Relaxed surfaces of LaNaRh2O6 (Pmn21)

Miller indices refer to the conventional cell with roughly a = 7.8 Å, b = 5.5 Å, c = 5.5 Å. A slab's termination, or an adsorbate's site, needn't be the most stable one. Unless it was free, the lattice is the bulk crystal's, which may come from another functional.

A (100) slab (4 La, 4 Na, 24 O and 8 Rh atoms, net moment 8 μB), relaxed in r2SCAN with the first 14 atoms held:
40
Lattice="5.4345 0 0 0 5.5203 0 0 0 29.5419" pbc="T T F"
Rh 5.428 4.129 12.043
Rh 2.711 1.392 12.057
O 4.344 0.271 12.411
O 3.819 3.008 12.393
O 2.197 1.259 13.984
Na 5.366 1.647 13.984
O 0.442 3.971 13.984
La 2.746 4.372 13.984
O 4.344 0.271 15.558
O 3.819 3.008 15.576
Rh 2.711 1.392 15.912
Rh 5.428 4.129 15.926
O 1.102 2.512 16.262
O 1.626 5.249 16.28
O 3.937 2.848 7.79
O 4.26 0.148 7.858
Rh 2.782 1.33 8.258
Rh 5.326 4.07 8.272
O 1.184 2.557 8.485
O 1.481 5.345 8.56
Na 2.581 3.902 10.028
La 0.084 1.176 10.081
O 3.214 1.628 10.135
O 4.825 4.297 10.146
O 1.126 2.541 11.682
O 1.617 5.265 11.664
La 0.025 1.136 17.845
O 3.139 1.532 17.85
Na 2.668 3.867 17.839
O 4.95 4.24 17.849
O 1.058 2.441 19.537
O 1.684 5.177 19.514
Rh 2.718 1.371 19.812
Rh 5.43 4.106 19.804
O 4.379 0.279 20.122
O 3.766 3.048 20.121
Na 0.068 1.644 21.546
La 2.612 4.38 21.584
O 2.429 1.218 21.749
O 0.319 4.045 21.753

A (010) slab (4 La, 4 Na, 24 O and 8 Rh atoms, net moment 8 μB), relaxed in r2SCAN:
40
Lattice="5.4345 0 0 0 7.7375 0 0 0 26.1851" pbc="T T F"
O 3.873 2.07 7.928
O 3.873 5.668 7.928
Na 2.798 0 8.682
O 0.411 3.869 8.694
Rh 5.325 1.942 9.054
La 2.764 3.869 9.125
Rh 5.325 5.795 9.054
O 4.924 0 9.396
O 1.636 1.651 9.959
O 1.636 6.087 9.959
O 4.338 2.421 10.649
O 4.338 5.316 10.649
O 2.22 3.869 11.53
La 0.006 0 11.697
Rh 2.715 1.929 11.668
Rh 2.715 5.808 11.668
O 3.097 0 11.843
Na 0.001 3.869 12.046
O 1.069 1.707 12.806
O 1.069 6.03 12.806
O 3.786 2.162 13.379
O 3.786 5.576 13.379
Na 2.718 0 14.139
O 0.379 3.869 14.342
Rh 5.432 1.94 14.517
La 2.723 3.869 14.489
Rh 5.432 5.798 14.517
O 4.938 0 14.655
O 1.621 1.448 15.536
O 1.621 6.29 15.536
O 4.353 2.218 16.226
O 4.353 5.52 16.226
O 2.207 3.869 16.789
La 0.047 0 17.06
Rh 2.608 1.927 17.132
Rh 2.608 5.811 17.132
O 3.128 0 17.491
Na 0.081 3.869 17.504
O 1.156 1.799 18.257
O 1.156 5.938 18.257

A (011) slab (6 La, 6 Na, 36 O and 12 Rh atoms, net moment 11.9 μB), relaxed in r2SCAN with the first 20 atoms held:
60
Lattice="7.7375 0 0 0 7.7465 0 0 0 25.9604" pbc="T T F"
O 3.869 4.578 11.693
O 1.591 2.917 11.791
O 6.146 2.917 11.791
O 0 0.533 11.863
Rh 1.928 0.987 12.135
Rh 5.81 0.987 12.135
Rh 1.941 4.844 12.152
Rh 5.796 4.844 12.152
O 3.869 1.414 12.345
O 2.296 6.788 12.529
O 5.442 6.788 12.529
O 0 5.047 12.582
Na 0 3.031 13.848
La 0 6.948 13.942
O 1.573 1.334 14.085
O 6.164 1.334 14.085
O 2.278 4.47 14.075
O 5.46 4.47 14.075
Na 3.869 6.525 14.222
La 3.869 2.745 14.268
O 1.741 6.854 7.845
O 5.997 6.854 7.845
O 3.869 0.892 7.916
O 0 4.621 8.006
Rh 1.994 0.982 8.334
Rh 5.744 0.982 8.334
Rh 1.905 4.997 8.36
Rh 5.832 4.997 8.36
O 0 1.225 8.461
O 3.869 5.2 8.477
O 2.094 2.995 8.743
O 5.644 2.995 8.743
Na 0 7.028 9.898
La 0 3.076 10.001
O 2.243 0.564 10.215
O 5.494 0.564 10.215
Na 3.869 2.766 10.237
O 1.535 5.363 10.252
O 6.203 5.363 10.252
La 3.869 6.645 10.412
O 3.869 0.547 15.685
O 0 4.283 15.787
O 1.515 6.734 15.774
O 6.222 6.734 15.774
Rh 1.919 4.802 16.009
Rh 5.819 4.802 16.009
Rh 1.917 0.919 16.056
Rh 5.821 0.919 16.056
O 3.869 5.258 16.194
O 2.318 2.859 16.367
O 5.419 2.859 16.367
O 0 1.232 16.525
Na 0 6.825 17.699
La 0 3.174 17.795
La 3.869 6.824 17.816
O 2.217 0.687 18.001
O 5.52 0.687 18.001
Na 3.869 2.551 17.955
O 1.667 4.932 17.959
O 6.071 4.932 17.959

A (120) slab (8 La, 8 Na, 48 O and 16 Rh atoms, net moment 16 μB), relaxed in r2SCAN:
80
Lattice="5.4345 0 0 0 16.4302 0 0 0 26.0122" pbc="T T F"
O 4.239 16.363 8.034
O 2.342 1.927 8.108
O 3.624 8.587 8.093
O 0.348 10.175 8.169
Rh 2.582 3.708 8.452
Na 5.402 1.959 8.616
O 1.218 4.861 8.672
La 2.647 10.685 8.697
O 4.217 4.36 8.83
O 1.677 13.009 8.855
Rh 5.193 8.719 9.104
Rh 2.836 0.316 9.173
La 0.002 14.564 9.307
Na 2.645 6.832 9.372
O 4.182 12.533 9.481
O 4.957 6.874 9.784
O 1.09 0.347 10.124
O 3.292 15.067 10.134
O 1.568 8.737 10.204
Rh 0.04 4.973 10.266
O 3.877 1.385 10.41
Rh 2.704 13.22 10.502
O 4.336 9.6 10.593
O 0.531 3.065 10.701
O 2.129 11.335 10.908
O 1.677 5.653 11.263
Na 5.327 11.534 11.341
La 2.807 3.259 11.427
O 1.051 13.941 11.377
Rh 0.027 1.29 11.601
Rh 2.641 9.569 11.711
O 4.318 5.16 12.008
La 0.044 7.628 12.05
O 3.824 13.378 12.129
Na 2.625 15.847 12.177
O 3.166 7.781 12.445
O 4.898 16.001 12.461
O 1.693 1.424 12.834
O 1.043 9.607 12.882
Rh 2.691 5.916 12.994
Rh 5.408 14.158 13.018
O 3.76 10.468 13.13
O 4.411 2.22 13.178
O 2.181 4.073 13.551
O 0.449 12.293 13.567
Na 5.342 4.227 13.835
O 1.107 6.696 13.883
La 2.761 12.446 13.962
O 1.601 14.914 14.004
Rh 5.358 10.505 14.301
Rh 2.745 2.354 14.411
La 0.09 0.385 14.586
O 3.768 6.133 14.636
Na 2.609 8.541 14.672
O 4.395 14.421 14.749
O 4.847 8.739 15.104
O 3.248 0.579 15.312
O 1.619 10.474 15.419
Rh 5.421 6.854 15.51
O 1.16 2.259 15.602
Rh 2.757 15.101 15.747
O 4.285 11.337 15.808
O 3.807 3.297 15.888
O 0.575 5.007 15.878
O 2.239 13.2 16.228
O 1.465 7.541 16.531
Na 5.362 13.242 16.64
La 2.719 5.51 16.705
Rh 0.119 3.328 16.839
Rh 2.476 11.355 16.908
O 4.394 7.065 17.157
O 1.5 15.714 17.183
La 5.365 9.389 17.315
O 3.936 15.213 17.34
Na 2.685 1.684 17.396
Rh 5.299 16.366 17.56
O 3.066 9.899 17.843
O 5.06 1.717 17.904
O 0.906 11.487 17.919
O 1.522 3.711 17.978

A (001) slab (4 La, 4 Na, 24 O and 8 Rh atoms, net moment 8 μB), relaxed in r2SCAN with the first 16 atoms held:
40
Lattice="5.5203 0 0 0 7.7375 0 0 0 25.9847" pbc="T T F"
O 1.259 3.869 11.108
Na 3.874 0 11.559
Rh 1.392 1.941 11.622
Rh 1.392 5.796 11.622
La 4.372 3.869 11.657
O 1.549 0 12.071
O 3.008 2.278 12.73
O 3.008 5.46 12.73
O 0.271 2.296 13.255
O 0.271 5.442 13.255
O 4.261 0 13.826
Rh 4.129 1.928 14.339
Na 1.647 3.869 14.276
Rh 4.129 5.81 14.339
La 1.148 0 14.374
O 3.971 3.869 14.788
O 0.312 2.019 7.967
O 0.312 5.718 7.967
O 4.028 0 8.473
Na 1.529 3.869 8.812
La 1.268 0 8.882
Rh 4.296 1.913 9.004
Rh 4.296 5.825 9.004
O 4.014 3.869 9.202
O 2.533 1.694 9.987
O 2.533 6.044 9.987
O 5.272 1.461 10.615
O 5.272 6.276 10.615
O 2.405 1.748 15.28
O 2.405 5.989 15.28
O 5.248 1.658 15.993
O 5.248 6.08 15.993
Rh 1.569 1.882 17.017
O 1.205 3.869 17.014
Rh 1.569 5.855 17.017
La 4.291 3.869 17.064
O 1.376 0 17.375
Na 4.163 0 17.376
O 3.095 2.082 18.059
O 3.095 5.655 18.059

A (211) slab (8 La, 8 Na, 48 O and 16 Rh atoms, net moment 16 μB), relaxed in r2SCAN with the first 32 atoms held:
80
Lattice="7.7465 0 0 -0.1214 10.9482 0 0 0 26.2474" pbc="T T F"
O 0.896 4.802 11.292
Na 0.781 2.222 11.62
La 4.611 2.156 11.686
Rh 2.825 4.796 11.773
Rh 6.715 4.794 11.794
O 0.837 9.741 11.8
Rh 2.781 10.259 11.784
Rh 6.638 10.28 11.782
O 4.708 10.761 11.777
Na 1.1 7.431 11.884
La 4.88 7.399 11.916
O 4.771 4.778 12.312
O 6.981 6.481 12.833
O 2.478 3.166 12.9
O 3.155 8.66 12.906
O 7.214 0.887 12.953
O 2.398 6.02 13.294
O 7.089 3.671 13.392
O 6.291 9.151 13.411
O 2.7 0.378 13.462
O 4.83 2.062 14.029
La 0.677 10.364 14.423
Na 4.594 10.43 14.357
Rh 2.903 2.054 14.531
Rh 6.759 2.056 14.51
O 4.771 7.001 14.538
Rh 2.825 7.54 14.519
Rh 6.715 7.519 14.521
O 0.896 8.021 14.514
Na 5.034 4.692 14.621
La 1.068 4.66 14.653
O 0.959 2.038 15.049
O 6.886 9.065 7.932
O 2.556 0.507 7.987
O 2.555 5.884 8.005
O 6.495 3.719 8.072
O 4.7 7.483 8.542
Na 4.624 4.944 8.722
O 0.911 2.521 8.959
La 0.721 4.908 8.994
Na 4.844 10.225 8.981
O 4.78 1.611 9.117
Rh 2.804 1.931 9.13
Rh 6.656 2.198 9.122
Rh 2.874 7.395 9.083
Rh 6.562 7.651 9.071
La 0.923 10.087 9.198
O 0.83 7.53 9.462
O 7.059 0.453 10.107
O 3.215 3.638 10.147
O 6.325 5.92 10.13
O 3.025 9.207 10.061
O 6.105 8.817 10.559
O 2.382 0.923 10.738
O 3.039 6.509 10.79
O 6.583 3.053 10.852
O 3.22 3.761 15.5
O 6.971 5.827 15.483
O 6.328 0.418 15.565
O 3.441 9.035 15.64
O 6.399 3.246 16.119
O 3.21 0.914 16.17
O 2.573 6.397 16.202
O 6.508 8.584 16.239
O 0.896 10.241 16.795
Rh 2.861 10.115 17.126
Rh 2.88 4.592 17.209
Rh 6.786 4.954 17.209
La 4.639 7.496 17.214
Na 0.841 7.693 17.188
Rh 6.668 10.378 17.159
O 0.919 4.375 17.25
Na 1.103 1.982 17.428
La 4.927 1.979 17.388
O 4.782 5.074 17.502
O 4.766 10.275 17.733
O 6.924 0.947 18.233
O 6.857 6.468 18.226
O 2.75 8.621 18.221
O 3.081 3.054 18.288

A (111) slab (6 La, 6 Na, 36 O and 12 Rh atoms, net moment 12 μB), relaxed in r2SCAN with the first 23 atoms held:
60
Lattice="7.7465 0 0 3.8126 8.6526 0 0 0 26.5582" pbc="T T F"
O 10.145 5.538 11.283
O 2.478 2.707 11.812
O 8.642 7.823 11.808
Rh 6.715 7.348 11.973
Rh 10.572 7.368 11.965
O 7.089 3.341 12.119
O 4.771 6.863 12.152
O 7.214 0.561 12.584
Na 5.034 4.698 12.962
La 8.814 4.678 13.003
O 2.7 0.239 13.227
O 4.83 2.016 13.232
O 7.089 6.187 13.543
Rh 2.903 2.168 13.711
Rh 6.759 2.163 13.69
O 10.225 6.812 13.867
O 8.705 2.316 14.207
O 3.168 4.097 14.163
La 4.611 8.283 14.443
Na 8.528 8.325 14.359
O 6.332 3.805 14.746
O 6.412 0.973 15.275
O 4.83 6.089 15.271
O 6.468 7.315 8.037
O 0.81 0.603 8.242
Rh 2.792 0.379 8.653
O 3.074 5.083 8.717
Rh 6.77 0.604 8.798
O 4.811 0.093 8.935
O 3.067 2.242 9.119
O 6.275 2.337 9.25
Na 8.813 6.445 9.341
La 4.876 6.356 9.575
O 8.614 3.701 9.702
O 10.857 7.834 10.048
Rh 2.76 3.929 10.129
Rh 6.788 3.868 10.269
O 6.161 8.566 10.496
O 4.751 4.089 10.674
O 6.994 5.817 10.68
Na 0.806 1.501 10.97
La 4.558 1.457 10.999
Rh 6.745 5.625 15.387
Rh 2.922 5.571 15.488
O 3.236 1.669 15.665
O 8.713 5.069 15.663
O 7.422 7.38 16.018
Na 9 2.878 16.412
La 5.027 3.117 16.583
O 1.092 0.139 16.742
O 10.417 7.145 16.854
Rh 3.08 0.25 17.093
Rh 6.838 0.48 17.072
O 3.177 4.508 17.137
O 6.532 4.993 17.258
O 4.926 0.721 17.604
O 7.121 2.183 17.698
Na 4.853 6.574 17.685
La 8.468 6.186 17.823
O 6.828 7.705 18.556

A (110) slab (12 La, 12 Na, 72 O and 24 Rh atoms, net moment 26 μB), relaxed in r2SCAN with the first 44 atoms held:
120
Lattice="9.5049 0 0 0 10.869 0 0 0 29.1025" pbc="T T F"
Rh 7.127 0.007 12.295
Rh 2.389 2.724 12.314
Rh 7.127 5.441 12.295
Rh 2.389 8.158 12.314
O 8.067 3.808 13.001
O 8.067 9.243 13.001
La 0.667 5.406 13.243
La 0.667 10.84 13.243
O 5.456 4.992 13.294
O 5.456 10.427 13.294
O 3.601 1.615 13.434
O 2.754 4.333 13.429
O 3.601 7.05 13.434
O 2.754 9.767 13.429
O 0.9 2.275 13.569
La 5.689 2.689 13.621
O 0.9 7.709 13.569
La 5.689 8.123 13.621
O 7.794 1.091 13.862
O 7.794 6.525 13.862
Rh 3.967 0.007 14.55
Rh 3.967 5.441 14.55
Rh 8.733 2.724 14.569
Rh 8.733 8.158 14.569
O 0.164 4.333 15.278
O 0.164 9.767 15.278
Na 2.25 2.786 15.462
Na 2.25 8.221 15.462
O 7.087 3.237 15.58
O 7.087 8.672 15.58
O 5.233 1.091 15.69
O 4.329 3.808 15.667
O 5.233 6.525 15.69
O 4.329 9.243 15.667
O 2.475 0.52 15.777
O 2.475 5.954 15.777
Na 7.312 0.069 15.896
Na 7.312 5.503 15.896
O 9.398 1.615 16.08
O 9.398 7.05 16.08
Rh 0.829 0.007 16.789
Rh 5.595 2.724 16.808
Rh 0.829 5.441 16.789
Rh 5.595 8.158 16.808
Rh 8.783 2.55 8.502
O 4.683 8.994 8.517
O 0.681 1.39 8.582
O 9.183 4.328 8.602
Rh 9.043 8.588 8.625
O 1.274 9.487 8.592
La 6.14 10.69 8.575
O 6.988 2.224 8.654
O 4.946 3.809 8.668
O 0.294 6.873 8.724
O 2.285 5.143 8.846
La 6.767 5.412 8.847
O 7.243 7.829 8.944
O 8.494 10.37 8.921
La 2.761 7.574 9.037
La 2.693 2.872 9.18
O 4.485 1.22 9.288
O 4.851 6.475 9.369
Rh 0.724 5.381 9.97
Rh 0.652 10.83 10.011
Rh 5.583 2.671 10.069
Rh 5.594 8.129 10.094
O 6.697 4.22 10.742
O 6.37 9.879 10.734
O 2.014 1.083 11.032
O 1.164 3.744 11.037
O 3.842 8.561 11.005
Na 8.579 2.77 11.21
O 3.969 3.253 11.162
O 8.749 5.874 11.247
O 1.991 6.516 11.164
Na 8.558 8.072 11.273
O 1.02 9.289 11.307
Na 4.043 0.015 11.379
O 8.821 0.603 11.368
Na 4.084 5.505 11.434
O 6.237 1.573 11.544
O 6.31 7.089 11.614
O 1.847 3.848 17.519
O 1.849 9.281 17.52
La 3.864 5.346 17.627
La 3.866 10.783 17.627
O 8.648 4.981 17.727
O 8.65 10.417 17.73
O 6.765 1.627 17.97
O 5.96 4.335 17.962
O 6.767 7.063 17.969
O 5.96 9.766 17.962
O 4.115 2.292 18.099
O 4.116 7.724 18.1
La 8.942 2.681 18.187
La 8.944 8.118 18.186
O 1.541 1.045 18.381
O 1.54 6.479 18.383
Rh 7.271 0.007 19.098
Rh 7.272 5.441 19.096
Rh 2.475 2.686 19.15
Rh 2.477 8.12 19.15
Na 5.769 2.74 19.936
Na 5.769 8.175 19.937
O 8.417 1.145 19.983
O 0.99 3.231 20.04
O 7.7 3.93 20
O 8.418 6.579 19.981
O 0.993 8.667 20.04
O 7.7 9.364 20
O 3.546 3.867 20.419
O 3.549 9.3 20.419
Na 0.821 0.078 20.497
O 5.919 0.43 20.534
Na 0.822 5.512 20.497
O 5.918 5.865 20.531
Rh 4.142 0.12 20.587
Rh 4.142 5.555 20.587
O 2.958 1.463 20.678
O 2.959 6.897 20.679
